Relaxed structures: C2/m NbSb2(001) on Pm-3m Ti3InN(110)

4 cells of NbSb2(001) on 3 of Ti3InN(110), with [010] along [1-11]; the film is strained by −0.3% and −1.1% in the plane and +0.5% along its normal. The learned potential PET-MAD placed the film on the substrate, for up to three pairs of terminations. DFT then relaxed up to 6 Å on each side of the interface, with the rest of the substrate held and the rest of the film rigid, and the same atoms of each slab alone.

The interface (12 In, 12 N, 16 Nb, 32 Sb and 36 Ti atoms), relaxed in r2SCAN+rVV10:
108
Lattice="4.1785 5.9093 0 -8.3571 5.9093 0 0 0 38.4" pbc="T T F"
Ti -0.002 2.954 6.803
Ti -4.181 8.863 6.803
Ti -0.002 8.863 6.803
In 0 0.007 6.938
In -4.178 5.917 6.938
In 0 5.917 6.938
N -2.079 2.957 7.048
N -6.258 8.866 7.048
N -2.079 8.866 7.048
Ti -6.267 4.491 8.274
Ti -2.089 4.491 8.274
Ti 2.09 4.491 8.274
Ti -6.27 7.334 8.272
Ti -2.092 7.334 8.272
Ti 2.087 7.334 8.272
In -4.177 2.955 9.82
In 0.002 2.955 9.82
N -6.274 5.912 9.81
Ti -4.186 5.906 9.795
N -2.095 5.912 9.81
Ti -0.007 5.906 9.795
N 2.083 5.912 9.81
Ti 4.171 5.906 9.795
In -4.177 8.865 9.82
Ti -6.267 4.443 11.287
Ti -2.089 4.443 11.287
Ti 2.09 4.443 11.287
Ti -6.266 7.375 11.292
Ti -2.087 7.375 11.292
Ti 2.091 7.375 11.292
N -2.092 2.947 12.748
Ti -0.014 2.94 12.698
In 0.013 5.917 12.749
Ti -4.168 2.967 12.764
In -4.195 5.933 12.755
N -6.27 8.839 12.765
N -2.093 8.897 12.77
In -4.174 11.77 12.782
Ti -4.181 8.843 12.913
Ti -2.081 4.509 14.133
Ti 2.025 4.376 14.238
Ti -6.387 7.341 14.242
Ti 2.115 7.359 14.212
Ti -1.998 7.465 14.247
Ti -6.166 4.361 14.34
In -0.157 2.988 15.621
Ti -4.128 6.085 15.605
N -6.195 5.86 15.746
N 2.11 5.854 15.695
N -2.069 6.002 15.662
Ti 0.027 6.009 15.689
Ti -4.168 11.558 15.726
In -3.988 2.998 15.885
In -4.286 8.816 16.143
Ti 1.832 4.353 17.081
Ti -1.971 4.625 17.069
Ti -6.894 7.224 17.076
Ti -1.973 7.524 17.107
Ti 2.268 7.151 17.271
Ti -5.633 4.879 17.452
Nb -3.815 10.547 18.741
Nb -0.338 6.119 18.872
Nb -5.506 7.709 19.011
Nb -2.744 3.046 19.149
Sb -3.295 5.868 19.26
Sb -0.164 1.497 19.489
Sb -1.357 8.797 19.536
Sb 1.863 4.457 19.698
Sb -6.218 5.705 21.045
Sb -0.983 4.223 21.126
Sb -4.098 8.702 21.218
Sb 1.077 7.156 21.283
Nb 1.389 2.514 21.726
Nb -3.831 4.028 21.68
Nb 3.541 5.512 21.706
Nb -1.742 6.929 21.693
Sb -0.401 1.576 23.707
Sb 1.688 4.53 23.707
Sb -3.535 6.008 23.707
Sb -1.445 8.962 23.707
Sb -2.613 3.19 24.216
Sb -0.523 6.145 24.216
Sb -5.747 7.622 24.216
Sb -3.657 10.577 24.216
Nb -2.302 5.176 26.212
Nb -7.525 6.654 26.212
Nb -0.213 8.131 26.212
Nb -5.436 9.608 26.212
Sb 0.072 3.482 26.8
Sb -5.151 4.959 26.8
Sb 2.161 6.437 26.8
Sb -3.062 7.914 26.8
Sb -2.821 3.321 28.431
Sb -0.731 6.276 28.431
Sb -5.954 7.753 28.431
Sb -3.865 10.708 28.431
Nb -0.446 1.638 28.992
Nb 1.644 4.593 28.992
Nb -3.58 6.07 28.992
Nb -1.49 9.024 28.992
Sb -0.229 3.702 30.969
Sb -5.453 5.179 30.969
Sb 1.86 6.657 30.969
Sb -3.363 8.134 30.969
Sb 0.508 0.968 31.693
Sb 2.597 3.922 31.693
Sb -2.626 5.4 31.693
Sb -0.537 8.354 31.693

The strained slab of C2/m NbSb2(001) alone (16 Nb and 32 Sb atoms), relaxed in r2SCAN+rVV10:
48
Lattice="4.1785 5.9093 0 -8.3571 5.9093 0 0 0 25.6" pbc="T T F"
Sb -0.387 1.546 6.531
Sb 1.702 4.501 6.531
Sb -3.521 5.978 6.531
Sb -1.431 8.933 6.532
Nb -2.807 3.258 6.622
Nb -0.718 6.213 6.622
Nb -5.941 7.69 6.622
Nb -3.851 10.645 6.622
Sb -1.04 4.226 8.556
Sb -6.263 5.704 8.555
Sb 1.049 7.181 8.555
Sb -4.174 8.659 8.555
Nb 1.326 2.551 8.968
Nb -3.897 4.029 8.968
Nb 3.415 5.506 8.968
Nb -1.808 6.983 8.968
Sb -0.472 1.588 11.038
Sb 1.618 4.543 11.038
Sb -3.606 6.02 11.038
Sb -1.516 8.975 11.038
Sb -2.684 3.203 11.547
Sb -0.594 6.157 11.547
Sb -5.817 7.635 11.547
Sb -3.728 10.589 11.547
Nb -2.373 5.188 13.543
Nb -7.596 6.666 13.543
Nb -0.284 8.143 13.543
Nb -5.507 9.62 13.543
Sb 0.001 3.494 14.131
Sb -5.222 4.972 14.131
Sb 2.091 6.449 14.131
Sb -3.133 7.926 14.131
Sb -2.891 3.333 15.762
Sb -0.802 6.288 15.762
Sb -6.025 7.766 15.762
Sb -3.936 10.72 15.762
Nb -0.517 1.65 16.323
Nb 1.573 4.605 16.323
Nb -3.651 6.082 16.323
Nb -1.561 9.037 16.323
Sb -0.3 3.714 18.3
Sb -5.524 5.191 18.3
Sb 1.789 6.669 18.3
Sb -3.434 8.146 18.3
Sb 0.437 0.98 19.024
Sb 2.526 3.935 19.024
Sb -2.697 5.412 19.024
Sb -0.608 8.367 19.024

The interface (12 In, 12 N, 16 Nb, 32 Sb and 36 Ti atoms), relaxed in r2SCAN+rVV10:
108
Lattice="4.1785 5.9093 0 -8.3571 5.9093 0 0 0 38.4" pbc="T T F"
Ti -0.002 2.954 6.508
Ti -4.181 8.863 6.508
Ti -0.002 8.863 6.508
In 0 0.007 6.643
In -4.178 5.917 6.643
In 0 5.917 6.643
N -2.079 2.957 6.752
N -6.258 8.866 6.752
N -2.079 8.866 6.752
Ti -6.267 4.491 7.978
Ti -2.089 4.491 7.978
Ti 2.09 4.491 7.978
Ti -6.27 7.334 7.976
Ti -2.092 7.334 7.976
Ti 2.087 7.334 7.976
In -4.177 2.955 9.524
In 0.002 2.955 9.524
N -6.274 5.912 9.514
Ti -4.186 5.906 9.499
N -2.095 5.912 9.514
Ti -0.007 5.906 9.499
N 2.083 5.912 9.514
Ti 4.171 5.906 9.499
In -4.177 8.865 9.524
Ti -6.267 4.443 10.992
Ti -2.089 4.443 10.992
Ti 2.09 4.443 10.992
Ti -6.266 7.375 10.996
Ti -2.087 7.375 10.996
Ti 2.091 7.375 10.996
Ti -4.149 2.939 12.428
Ti 0.019 2.935 12.444
In 0.053 5.902 12.44
N -2.058 2.905 12.464
In -4.208 5.9 12.45
N -6.273 8.846 12.507
Ti -4.2 8.837 12.514
N -2.089 8.928 12.464
In -4.17 11.772 12.508
Ti -2.019 4.433 13.845
Ti -2.048 7.388 13.795
Ti 2.068 4.39 14.038
Ti 2.187 7.315 13.986
Ti -6.378 7.351 14.008
Ti -2.047 10.278 14.082
Ti 0.084 5.949 15.323
Ti -4.159 6.005 15.291
N -2.044 5.983 15.256
In -4.002 2.96 15.361
In -0.016 2.933 15.504
N -6.265 5.891 15.516
In -4.277 8.842 15.502
Ti -4.183 11.65 15.548
N 2.12 5.84 15.568
Ti -1.964 7.555 16.527
Ti -1.97 4.559 16.678
Ti -5.697 4.594 17.033
Ti -6.662 7.234 17.055
Ti 2.289 7.172 17.139
Ti 1.797 4.525 17.247
Sb -4.163 6.758 18.007
Sb -0.348 6.075 18.161
Sb -4.02 10.896 18.22
Sb -3.394 3.337 18.512
Nb -6.163 5.697 19.996
Nb -4.1 8.607 20.042
Nb -1.044 4.106 20.052
Nb 1.099 7.104 20.2
Sb -0.214 1.422 20.542
Sb 1.825 4.287 20.569
Sb -1.34 8.772 20.704
Sb -3.3 5.78 20.809
Sb -5.727 7.503 22.203
Sb -3.618 10.469 22.229
Sb -2.577 3.053 22.325
Sb -0.5 5.99 22.287
Nb 0.244 3.256 22.818
Nb -4.991 4.739 22.836
Nb 2.362 6.21 22.786
Nb -2.912 7.73 22.857
Sb -0.071 1.257 24.839
Sb 2.018 4.212 24.839
Sb -3.205 5.689 24.839
Sb -1.116 8.643 24.839
Sb -0.945 4.142 25.348
Sb -6.169 5.619 25.348
Sb 1.144 7.096 25.348
Sb -4.079 8.574 25.348
Nb -1.255 2.13 27.334
Nb 0.835 5.085 27.334
Nb -4.389 6.562 27.334
Nb -2.299 9.517 27.334
Sb 1.609 2.324 27.891
Sb -3.614 3.801 27.891
Sb 3.698 5.279 27.891
Sb -1.525 6.756 27.891
Sb -0.725 3.969 29.597
Sb -5.949 5.446 29.597
Sb 1.364 6.924 29.597
Sb -3.859 8.401 29.597
Nb 0.055 1.208 30.073
Nb 2.144 4.162 30.073
Nb -3.079 5.64 30.073
Nb -0.99 8.595 30.073
Sb -3.392 3.636 31.994
Sb -1.303 6.591 31.994
Sb -6.526 8.068 31.994
Sb -4.437 11.023 31.994

The strained slab of C2/m NbSb2(001) alone (16 Nb and 32 Sb atoms), relaxed in r2SCAN+rVV10:
48
Lattice="4.1785 5.9093 0 -8.3571 5.9093 0 0 0 26.88" pbc="T T F"
Sb -2.847 3.317 6.604
Sb 0.569 5.334 6.55
Sb -4.713 6.742 6.55
Sb -3.946 10.627 6.605
Nb -0.958 4.03 8.468
Nb -6.255 5.531 8.474
Nb 1.19 7.196 8.473
Nb -3.986 8.611 8.47
Sb -0.158 1.353 9.002
Sb 1.988 4.286 8.969
Sb -3.247 5.748 8.965
Sb -1.196 8.748 9.002
Sb -0.44 5.992 10.609
Sb -5.662 7.469 10.609
Sb -2.518 3.044 10.71
Sb -3.576 10.414 10.711
Nb 0.307 3.252 11.173
Nb -4.914 4.723 11.155
Nb 2.397 6.201 11.155
Nb -2.832 7.677 11.172
Sb -0.004 1.234 13.183
Sb 2.086 4.189 13.183
Sb -3.137 5.666 13.183
Sb -1.048 8.621 13.183
Sb -0.878 4.119 13.692
Sb -6.101 5.596 13.692
Sb 1.212 7.074 13.692
Sb -4.012 8.551 13.692
Nb -1.187 2.107 15.678
Nb 0.902 5.062 15.678
Nb -4.321 6.54 15.678
Nb -2.232 9.494 15.678
Sb -3.546 3.779 16.235
Sb -1.457 6.733 16.235
Sb -6.68 8.211 16.235
Sb -4.591 11.165 16.235
Sb -0.658 3.946 17.941
Sb -5.881 5.424 17.941
Sb 1.432 6.901 17.941
Sb -3.792 8.378 17.941
Nb 0.122 1.185 18.418
Nb 2.212 4.14 18.418
Nb -3.011 5.617 18.418
Nb -0.922 8.572 18.418
Sb -3.324 3.614 20.338
Sb -1.235 6.568 20.338
Sb -6.458 8.046 20.338
Sb -4.369 11 20.338

The interface (12 In, 12 N, 16 Nb, 32 Sb and 36 Ti atoms), relaxed in r2SCAN+rVV10:
108
Lattice="4.1785 5.9093 0 -8.3571 5.9093 0 0 0 38.4" pbc="T T F"
Ti -6.272 7.314 6.567
Ti -2.093 7.314 6.567
Ti 2.086 7.314 6.567
In -0.001 2.868 7.69
N -6.271 5.819 7.695
Ti -4.181 5.785 7.73
N -2.093 5.819 7.695
Ti -0.003 5.785 7.73
N 2.086 5.819 7.695
In -4.18 8.777 7.69
In -0.001 8.777 7.69
Ti -4.181 11.694 7.73
Ti -2.092 4.335 9.054
Ti 2.087 4.335 9.054
Ti -2.092 10.244 9.054
Ti -6.267 7.332 9.243
Ti -2.088 7.332 9.243
Ti 2.09 7.332 9.243
Ti -0.004 2.927 10.641
N -2.093 2.97 10.645
N 2.086 2.97 10.645
In -4.179 5.87 10.649
In -0.001 5.87 10.649
Ti -4.183 8.836 10.641
Ti -0.004 8.836 10.641
N -2.093 8.879 10.645
In -4.179 11.78 10.649
Ti -2.089 1.477 12.103
Ti -6.268 4.432 12.103
Ti -2.089 4.432 12.103
Ti 2.089 4.432 12.103
Ti -6.268 7.387 12.103
Ti -2.089 7.387 12.103
Ti -4.178 5.868 13.506
Ti 4.149 5.887 13.532
In -0.006 2.91 13.636
N -2.08 5.836 13.587
N -6.29 5.917 13.569
Ti 0.015 5.877 13.602
N 2.085 5.942 13.633
In -4.204 8.792 13.597
In 0.047 8.796 13.611
Ti -2.099 10.203 14.83
Ti 2.113 4.364 14.987
Ti -2.062 4.296 15.076
Ti -2.063 7.179 15.128
Ti -6.379 7.231 15.191
Ti 2.188 7.292 15.288
In -4.216 5.868 16.336
N -2.024 8.755 16.336
N -6.263 8.787 16.416
In 0.059 5.789 16.56
Ti 0.064 8.663 16.63
Ti -4.118 8.646 16.661
In -4.155 11.719 16.658
N -2.075 2.975 16.784
Ti -0.026 2.897 16.929
Ti -6.119 4.404 17.5
Ti 2.237 4.164 17.848
Ti -2.364 4.736 17.961
Nb -2.162 2.295 18.912
Nb -5.28 6.756 19.141
Nb -0.055 5.283 19.335
Nb -3.524 9.744 19.361
Sb 0.656 2.495 19.661
Sb -4.622 3.927 19.693
Sb -2.546 7.029 19.692
Sb 2.718 5.615 19.979
Sb -1.778 4.172 21.316
Sb -6.935 5.689 21.389
Sb 0.375 7.195 21.399
Sb -4.896 8.577 21.488
Nb -4.14 5.875 21.909
Nb -2.034 8.814 21.937
Nb -0.981 1.521 21.973
Nb 1.063 4.383 21.964
Sb 0.806 2.413 23.95
Sb -4.417 3.891 23.95
Sb 2.896 5.368 23.95
Sb -2.328 6.846 23.95
Sb -2.205 2.276 24.458
Sb -0.116 5.231 24.458
Sb -5.339 6.708 24.458
Sb -3.25 9.663 24.458
Nb -0.426 3.245 26.454
Nb -5.65 4.722 26.454
Nb 1.663 6.2 26.454
Nb -3.56 7.677 26.454
Sb 0.333 0.507 27.042
Sb 2.423 3.462 27.042
Sb -2.8 4.939 27.042
Sb -0.711 7.894 27.042
Sb -1.997 2.145 28.673
Sb 0.092 5.1 28.673
Sb -5.131 6.577 28.673
Sb -3.042 9.532 28.673
Nb 0.851 2.351 29.234
Nb -4.372 3.829 29.234
Nb 2.941 5.306 29.234
Nb -2.283 6.783 29.234
Sb -2.499 4.719 31.212
Sb -7.722 6.197 31.212
Sb -0.41 7.674 31.212
Sb -5.633 9.151 31.212
Sb -0.102 3.021 31.935
Sb -5.326 4.499 31.935
Sb 1.987 5.976 31.935
Sb -3.236 7.453 31.935
